Relaxed crystal structures

LiNb6Ir (Pm-3), relaxed in r2SCAN:
{"group": "Pm-3", "cell": {"a": 5.142}, "sites": [["Ir", "1a", 0, 0, 0], ["Li", "1b", 0.5, 0.5, 0.5], ["Nb", "6f", 0.2466, 0, 0.5]]}

LiNb3 (Pm-3n), relaxed in r2SCAN:
{"group": "Pm-3n", "cell": {"a": 5.152}, "sites": [["Li", "2a", 0, 0, 0], ["Nb", "6c", 0.25, 0, 0.5]]}

Nb6IrSi (P-4m2), relaxed in r2SCAN:
{"group": "P-4m2", "cell": {"a": 5.119, "c": 10.269}, "sites": [["Ir", "2g", 0, 0.5, 0.8774], ["Si", "2g", 0, 0.5, 0.3758], ["Nb", "1a", 0, 0, 0], ["Nb", "1d", 0, 0, 0.5], ["Nb", "2e", 0, 0, 0.2449], ["Nb", "4k", 0.2524, 0.5, 0.1275], ["Nb", "4k", 0.2486, 0.5, 0.623]]}

Nb6IrSi (F4132), relaxed in r2SCAN:
{"group": "F4_132", "cell": {"a": 10.24}, "sites": [["Ir", "8a", 0, 0, 0], ["Si", "8b", 0.5, 0.5, 0.5], ["Nb", "48g", 0.125, 0.997, 0.253]]}

Tc6IrSi (P-6), relaxed in r2SCAN:
{"group": "P-6", "cell": {"a": 5.43, "c": 4.367}, "sites": [["Ir", "1c", "1/3", "2/3", 0], ["Si", "1f", "2/3", "1/3", 0.5], ["Tc", "3j", 0.8264, 0.1677, 0], ["Tc", "3k", 0.1834, 0.8508, 0.5]]}

Nb6IrSi (Pmna), relaxed in r2SCAN:
{"group": "Pmna", "cell": {"a": 5.122, "b": 7.229, "c": 7.253}, "sites": [["Ir", "2a", 0, 0, 0], ["Si", "2c", 0.5, 0.5, 0], ["Nb", "4g", 0.25, 0.2529, 0.25], ["Nb", "4h", 0, 0.3788, 0.8682], ["Nb", "4h", 0, 0.8728, 0.382]]}

LiTc6Ir (P-6m2), relaxed in r2SCAN:
{"group": "P-6m2", "cell": {"a": 5.466, "c": 4.277}, "sites": [["Ir", "1c", "1/3", "2/3", 0], ["Li", "1f", "2/3", "1/3", 0.5], ["Tc", "3j", 0.8273, 0.1727, 0], ["Tc", "3k", 0.1602, 0.8398, 0.5]]}

Mo6IrSi (Pm-3), relaxed in PBEsol:
{"group": "Pm-3", "cell": {"a": 4.905}, "sites": [["Ir", "1a", 0, 0, 0], ["Si", "1b", 0.5, 0.5, 0.5], ["Mo", "6f", 0.2551, 0, 0.5]]}

V6IrSi (P-4m2), relaxed in r2SCAN:
{"group": "P-4m2", "cell": {"a": 4.715, "c": 9.441}, "sites": [["Ir", "2g", 0, 0.5, 0.8753], ["Si", "2g", 0, 0.5, 0.3758], ["V", "1a", 0, 0, 0], ["V", "1d", 0, 0, 0.5], ["V", "2e", 0, 0, 0.2452], ["V", "4k", 0.2504, 0.5, 0.1282], ["V", "4k", 0.2509, 0.5, 0.6222]]}
